Relaxed structures: Fm-3m PbF2(110) on I-42m Cu2HgSiTe4(001)

3 cells of PbF2(110) on 2 of Cu2HgSiTe4(001), with [001] along [100]; the film is strained by +3.9% and −2.1% in the plane and −0.9% along its normal. The learned potential PET-MAD placed the film on the substrate, for up to three pairs of terminations. DFT then relaxed up to 6 Å on each side of the interface, with the rest of the substrate held and the rest of the film rigid, and the same atoms of each slab alone.

The interface (16 Cu, 54 F, 8 Hg, 27 Pb, 8 Si and 32 Te atoms), relaxed in r2SCAN+rVV10:
145
Lattice="6.1213 0 0 0 12.2426 0 0 0 53.76" pbc="T T F"
Cu 3.059 0.046 6.702
Te 4.968 1.529 6.73
Te 1.196 4.625 6.73
Cu 3.059 6.167 6.702
Te 4.968 7.65 6.73
Te 1.196 10.746 6.73
Hg 3.053 3.045 8.227
Hg 3.053 9.167 8.227
Si 6.12 6.12 8.393
Si 6.12 12.241 8.393
Te 4.687 4.706 9.946
Te 4.687 10.828 9.946
Te 1.426 1.411 9.954
Te 1.426 7.532 9.954
Cu 3.061 0 11.299
Cu 0 3.061 11.299
Cu 3.061 6.121 11.299
Cu 0 9.182 11.299
Te 4.463 1.659 12.649
Te 1.659 4.463 12.649
Te 4.463 7.78 12.649
Te 1.659 10.584 12.649
Hg 0 0 14.247
Si 3.061 3.061 14.247
Hg 0 6.121 14.247
Si 3.061 9.182 14.247
Te 1.659 1.659 15.845
Te 4.463 4.463 15.845
Te 1.659 7.78 15.845
Te 4.463 10.584 15.845
Cu 3.061 0 17.195
Cu 0 3.061 17.195
Cu 3.061 6.121 17.195
Cu 0 9.182 17.195
Te 4.719 1.402 18.546
Te 1.402 4.719 18.546
Te 4.719 7.523 18.546
Te 1.402 10.84 18.546
Si 0 0 20.144
Hg 3.061 3.061 20.144
Si 0 6.121 20.144
Hg 3.061 9.182 20.144
Te 1.402 1.402 21.741
Te 4.719 4.719 21.741
Te 1.402 7.523 21.741
Te 4.719 10.84 21.741
Cu 3.061 0 23.092
Cu 0 3.061 23.092
Cu 3.061 6.121 23.092
Cu 0 9.182 23.092
Te 4.482 1.645 24.433
Te 1.653 4.461 24.442
Te 1.635 10.593 24.431
Te 4.469 7.772 24.453
Si 3.072 3.05 26.017
Si 3.047 9.197 26.016
Hg 0.088 0.089 26.082
Hg 0.112 6.218 26.057
Te 4.436 4.54 27.546
Te 4.365 10.703 27.539
Te 1.853 1.594 27.705
Te 1.791 7.775 27.73
Cu 5.948 2.79 28.462
Cu 0.109 9.374 28.532
F 5.501 2.058 30.351
F 5.778 9.976 30.458
Pb 3.906 8.016 30.623
F 5.346 6.005 30.708
Pb 3.895 12.184 30.657
Pb 3.853 4.051 30.76
F 2.469 6.056 30.809
F 2.658 10.139 30.844
F 2.61 1.904 30.959
Pb 0.902 10.091 32.534
F 5.311 12.109 32.531
Pb 0.855 1.943 32.609
F 5.349 3.966 32.649
Pb 0.804 6.045 32.585
F 2.406 8.076 32.573
F 5.299 8.108 32.572
F 2.383 12.126 32.621
F 2.23 3.998 32.706
F 2.281 1.922 34.663
F 5.403 1.931 34.723
F 2.349 6.031 34.725
F 5.378 6.003 34.732
Pb 3.882 8.067 34.72
F 2.366 10.102 34.719
F 5.4 10.12 34.727
Pb 3.889 12.123 34.726
Pb 3.868 3.987 34.75
Pb 0.811 1.933 36.767
F 2.348 3.974 36.765
F 5.392 3.974 36.766
Pb 0.811 6.014 36.767
F 2.348 8.055 36.765
F 5.392 8.054 36.766
Pb 0.811 10.094 36.767
F 2.348 12.135 36.765
F 5.392 12.135 36.766
F 2.332 1.933 38.831
F 5.409 1.933 38.831
Pb 3.872 3.973 38.832
F 2.332 6.014 38.831
F 5.409 6.014 38.831
Pb 3.872 8.054 38.832
F 2.332 10.095 38.831
F 5.409 10.095 38.831
Pb 3.872 12.135 38.832
Pb 0.811 1.933 40.898
F 2.348 3.974 40.897
F 5.392 3.974 40.897
Pb 0.811 6.014 40.898
F 2.348 8.055 40.897
F 5.392 8.054 40.897
Pb 0.811 10.094 40.898
F 2.348 12.135 40.897
F 5.392 12.135 40.897
Pb 3.87 3.97 42.936
Pb 3.87 8.051 42.936
Pb 3.87 12.132 42.936
F 2.344 1.936 42.961
F 5.4 1.924 42.962
F 2.344 6.016 42.961
F 5.4 6.005 42.962
F 2.344 10.097 42.961
F 5.4 10.086 42.962
F 2.427 3.972 45.12
F 5.311 3.972 45.119
F 2.427 8.053 45.12
F 5.311 8.053 45.119
F 2.427 12.134 45.12
F 5.311 12.134 45.119
Pb 0.809 1.93 45.172
Pb 0.809 6.011 45.172
Pb 0.809 10.092 45.172
F 2.427 1.934 46.98
F 5.316 1.938 46.98
Pb 3.87 3.961 47.011
F 2.427 6.015 46.98
F 5.316 6.018 46.98
Pb 3.87 8.041 47.011
F 2.427 10.095 46.98
F 5.316 10.099 46.98
Pb 3.87 12.122 47.011

The strained slab of Fm-3m PbF2(110) alone (54 F and 27 Pb atoms), relaxed in r2SCAN+rVV10:
81
Lattice="6.1213 0 0 0 12.2426 0 0 0 30.24" pbc="T T F"
F 2.44 1.933 7.009
F 5.321 1.927 7.014
Pb 3.873 3.965 6.98
F 2.422 6.014 6.995
F 5.299 6.007 7.024
Pb 3.869 8.048 6.969
F 2.443 10.095 7.025
F 5.313 10.088 7.004
Pb 3.88 12.125 6.973
Pb 0.817 1.925 8.809
Pb 0.805 6.009 8.808
F 2.425 8.049 8.849
F 5.313 8.047 8.844
Pb 0.815 10.089 8.809
F 2.435 12.13 8.843
F 2.426 3.966 8.854
F 5.317 3.969 8.851
F 5.324 12.13 8.851
F 2.34 1.92 11.004
F 5.406 1.938 10.996
Pb 3.866 3.968 11.033
F 2.336 6.006 10.99
F 5.399 6.007 11.008
Pb 3.871 8.048 11.03
F 2.346 10.088 11.016
F 5.404 10.09 10.994
Pb 3.877 12.131 11.029
Pb 0.809 1.928 13.053
F 2.346 3.969 13.052
F 5.39 3.969 13.052
Pb 0.809 6.009 13.053
F 5.39 8.05 13.052
F 2.346 8.05 13.052
Pb 0.809 10.09 13.053
F 2.346 12.131 13.052
F 5.39 12.131 13.052
F 2.329 1.929 15.118
F 5.407 1.929 15.118
Pb 3.869 3.969 15.119
F 2.329 6.01 15.118
F 5.407 6.01 15.118
Pb 3.869 8.05 15.119
F 2.329 10.091 15.118
F 5.407 10.091 15.118
Pb 3.869 12.13 15.119
Pb 0.809 1.928 17.185
F 2.346 3.969 17.183
F 5.39 3.969 17.184
Pb 0.809 6.009 17.185
F 5.39 8.05 17.184
F 2.346 8.05 17.183
Pb 0.809 10.09 17.185
F 2.346 12.131 17.183
F 5.39 12.131 17.184
F 2.341 1.931 19.248
F 5.397 1.919 19.249
Pb 3.867 3.966 19.223
F 2.341 6.012 19.248
F 5.397 6 19.249
Pb 3.867 8.047 19.223
F 2.341 10.093 19.248
F 5.397 10.081 19.249
Pb 3.867 12.128 19.223
F 2.425 3.968 21.407
F 5.309 3.968 21.406
F 2.425 8.049 21.407
F 5.309 8.049 21.406
F 2.425 12.129 21.407
F 5.309 12.13 21.406
Pb 0.806 1.926 21.459
Pb 0.806 6.007 21.459
Pb 0.806 10.088 21.459
F 2.425 1.929 23.267
F 5.314 1.933 23.266
Pb 3.868 3.956 23.298
F 2.425 6.01 23.267
F 5.314 6.014 23.266
Pb 3.868 8.037 23.298
F 2.425 10.091 23.267
F 5.314 10.095 23.266
Pb 3.868 12.118 23.298
